Relaxed structures from a DFT study of a vacancy of N next to interstitial H in BN (P63/mmc); at the measured lattice

They can include metastable forms, forms that only their symmetry keeps from distorting, and reference structures, such as a clean host or a free molecule. Many lattices were held, and may come from another functional. Learned potentials proposed many of the starting structures, and made any amorphous part.

A supercell with the defect (84 B, 1 H and 83 N atoms, charge +1, net moment 1 μB), relaxed in HSE06:
168
Lattice="-8.764 6.5056 -6.661 -8.764 6.5056 6.661 8.764 6.5056 -6.661" pbc="T T T"
B -1.364 12.299 -11.796
N -1.221 13.696 -11.717
H 0.397 11.819 -10.817
B -6.264 9.403 -8.32
B -3.761 9.403 -8.332
B -1.256 9.403 -8.333
B 1.249 9.404 -8.32
B 3.754 9.403 -8.319
N -5.012 10.125 -8.331
N -2.507 10.126 -8.341
N -0.003 10.127 -8.329
N 2.501 10.126 -8.313
B -5.012 11.572 -8.333
B -2.508 11.572 -8.332
B -0.003 11.573 -8.299
N -6.263 12.294 -8.329
N -3.759 12.294 -8.339
N -1.255 12.294 -8.327
B -6.263 13.74 -8.327
B -3.759 13.741 -8.332
B -1.255 13.742 -8.318
N -5.011 14.462 -8.327
N -2.507 14.462 -8.333
B -5.011 15.909 -8.32
N -6.263 16.631 -8.305
N 6.236 5.037 -5.059
N -10.055 15.894 -5.065
N -7.54 15.96 -5.057
B -8.821 16.528 -5.142
N -3.746 5.081 -5.009
N -1.251 5.075 -5.001
N 1.247 5.067 -4.993
N 3.743 5.058 -5
B -4.977 5.814 -4.977
B -2.494 5.803 -5.007
B -0.001 5.795 -4.997
B 2.491 5.789 -4.995
B 4.974 5.785 -5.02
N -2.496 7.249 -5.004
N 0.002 7.241 -4.997
N 2.504 7.233 -4.996
N 5.012 7.222 -5.016
N -4.99 7.256 -4.984
B 6.261 7.941 -5.026
B -8.737 7.956 -4.977
B -6.228 7.988 -4.977
B -3.739 7.979 -5.001
B -1.246 7.969 -4.999
B 1.252 7.961 -4.993
B 3.753 7.953 -5
N -8.758 9.393 -5.001
N -6.25 9.424 -5.009
N -3.751 9.423 -5.004
N -1.25 9.415 -4.994
N 1.252 9.405 -4.988
N 3.758 9.394 -4.992
B -10.012 10.115 -5.007
B -7.506 10.132 -5.001
B -4.999 10.149 -5.008
B -2.499 10.142 -4.998
B 0.001 10.132 -4.988
B 2.503 10.122 -4.986
N -10.016 11.561 -5.003
N -7.515 11.578 -5.005
N -5.012 11.594 -5.006
N -2.508 11.588 -4.995
N -0.003 11.578 -4.984
B -8.768 12.289 -5.008
B -6.266 12.309 -5.006
B -3.758 12.312 -5.001
B -1.254 12.304 -4.989
N -8.774 13.745 -5.021
N -6.276 13.765 -5.011
N -3.767 13.759 -5.002
N -1.259 13.75 -4.989
B -10.038 14.428 -5.023
B -7.526 14.472 -5.029
B -5.015 14.48 -5.008
B -2.51 14.475 -4.995
N -5.023 15.93 -5
B -6.256 16.663 -4.977
N -6.235 5.092 -4.893
N -7.481 7.26 -4.893
B -7.399 5.864 -4.653
B -2.507 2.899 -1.659
B -0.003 2.899 -1.655
N -3.76 3.62 -1.657
N -1.256 3.62 -1.657
N 1.248 3.62 -1.658
B -3.759 5.067 -1.653
B -1.256 5.067 -1.662
B 1.249 5.066 -1.665
N -2.508 5.789 -1.659
N -0.004 5.789 -1.663
B -2.508 7.235 -1.659
B -0.003 7.234 -1.663
N -8.767 7.957 -1.651
N -3.76 7.957 -1.653
N -1.256 7.957 -1.656
N 1.249 7.957 -1.657
B -11.272 9.404 -1.667
B -8.768 9.405 -1.66
B -6.264 9.404 -1.655
B -3.761 9.403 -1.659
B -1.257 9.402 -1.653
N -12.523 10.125 -1.663
N -10.02 10.126 -1.669
N -7.516 10.126 -1.664
N -5.012 10.126 -1.661
N -2.508 10.126 -1.651
B -12.524 11.572 -1.66
B -10.02 11.572 -1.671
B -7.516 11.572 -1.67
B -5.013 11.572 -1.667
B -2.509 11.572 -1.654
N -11.272 12.294 -1.67
N -8.768 12.295 -1.676
N -6.264 12.295 -1.672
N -3.76 12.294 -1.66
B -13.776 13.74 -1.654
B -11.272 13.741 -1.671
B -8.768 13.74 -1.675
B -6.263 13.741 -1.671
B -3.76 13.741 -1.664
N -12.524 14.463 -1.667
N -10.02 14.463 -1.68
N -7.516 14.464 -1.676
N -5.012 14.463 -1.667
N -2.507 14.463 -1.654
B -6.261 5.066 -1.628
N -7.514 5.79 -1.615
N -5.011 5.789 -1.64
B -7.515 7.238 -1.628
B -5.011 7.235 -1.642
N -6.263 7.958 -1.64
B 1.25 9.403 -1.649
N -0.004 10.125 -1.631
B -15.027 11.572 -1.641
B -0.002 11.573 -1.633
N -13.776 12.294 -1.648
N -1.256 12.294 -1.63
B -1.255 13.743 -1.647
N -15.028 14.462 -1.647
B -2.551 10.096 1.61
N -2.495 2.875 1.656
B -3.755 3.604 1.667
N -3.758 5.049 1.672
N -6.263 5.061 1.68
B -7.516 5.788 1.68
B -5.013 5.775 1.677
B -2.511 5.768 1.665
N -7.519 7.235 1.68
N -5.018 7.222 1.676
N -2.517 7.217 1.66
B -3.774 7.935 1.664
B -8.771 7.961 1.675
B -6.271 7.95 1.677
N -11.276 9.416 1.665
N -8.772 9.408 1.672
N -6.272 9.398 1.673
N -3.779 9.387 1.652
B -12.521 10.141 1.663
B -10.021 10.134 1.665
B -7.523 10.126 1.671
B -5.031 10.117 1.663
N -7.516 5.788 5.034
B -7.516 7.235 5.021
N -8.768 7.957 5.021
